Relaxed point defects in LaBiOS2 (R-3m)

Each is one defect in a periodic cell, named by the atoms that it adds and removes. Nearby atoms may have rearranged, and its site needn't be the most stable one. Unless it was free, the lattice is the bulk crystal's, which may come from another functional.

One S vacancy (Bi14La14O14S27), relaxed in r2SCAN+rVV10:
69
Lattice="8.0687 6.9877 0 -18.1546 -3.4938 0 8.0687 4.6585 16.3184" pbc="T T T"
O -14.128 -1.161 0.901
O -10.088 -1.163 0.894
O -8.068 2.321 0.9
O -4.029 2.334 0.899
O 0.001 2.329 0.894
O 2.017 5.825 0.893
O 6.052 5.823 0.891
La -16.141 -2.336 1.541
La -10.09 1.163 1.537
La -6.044 1.165 1.54
La -2.014 1.162 1.537
La -4.039 4.665 1.541
La -0.001 4.659 1.519
La 4.034 4.664 1.537
S -12.105 0.008 3.475
S -8.068 -0.031 3.486
S -4.026 -0.001 3.473
S -6.053 3.495 3.459
S -1.99 3.508 3.486
S 1.989 3.509 3.487
S 8.06 6.985 3.475
Bi 6.05 5.823 5.327
Bi -14.087 -1.16 5.366
Bi -4.048 2.301 5.366
Bi -8.087 2.356 5.367
Bi -0.005 2.469 5.362
Bi -1.891 5.756 5.364
Bi 1.894 5.75 5.366
S -10.074 1.131 6.731
S -6.073 1.128 6.741
S -1.992 1.19 6.73
S -3.991 4.657 6.741
S 4.001 4.668 6.732
S 10.065 8.19 6.74
S -6.051 3.492 9.544
S -1.997 3.502 9.543
S 1.999 3.504 9.543
S 0 6.965 9.543
S -12.104 0 9.552
S 4.037 6.988 9.553
S 8.07 6.985 9.553
Bi -8.069 2.33 10.959
Bi -4.035 2.326 10.959
Bi 0.001 2.33 10.967
Bi -2.015 5.821 10.967
Bi 2.016 5.822 10.968
Bi 6.052 5.822 10.969
Bi 12.105 9.316 10.957
S -10.08 1.164 12.849
S -4.045 4.66 12.844
S 0 4.659 12.85
S 4.035 4.655 12.848
S 10.088 8.142 12.845
S 2.025 8.157 12.846
S 6.047 8.153 12.849
La -6.055 3.494 14.798
La -2.022 3.495 14.792
La 2.019 3.495 14.791
La 0.002 6.986 14.797
La 4.036 6.99 14.797
La 8.069 6.985 14.792
La 14.12 10.482 14.792
O -8.069 2.325 15.436
O -4.038 2.333 15.436
O -2.017 5.823 15.431
O 2.021 5.824 15.434
O 6.052 5.823 15.431
O 8.067 9.318 15.422
O 12.102 9.318 15.432
